Relaxed crystal structures

LiCuFe2O4 (Pm), relaxed in r2SCAN+U:
{"group": "Pm", "cell": {"a": 5.498, "b": 3.172, "c": 5.196, "beta": 89.13}, "sites": [["Li", "1b", 0.833, 0.5, 0], ["Cu", "1b", 0.1511, 0.5, 0.5263], ["Fe", "1a", 0.3373, 0, 0.0126], ["Fe", "1a", 0.6797, 0, 0.5097], ["O", "1a", 0.3601, 0, 0.3742], ["O", "1a", 0.6559, 0, 0.8716], ["O", "1b", 0.8224, 0.5, 0.3786], ["O", "1b", 0.1791, 0.5, 0.9084]]}
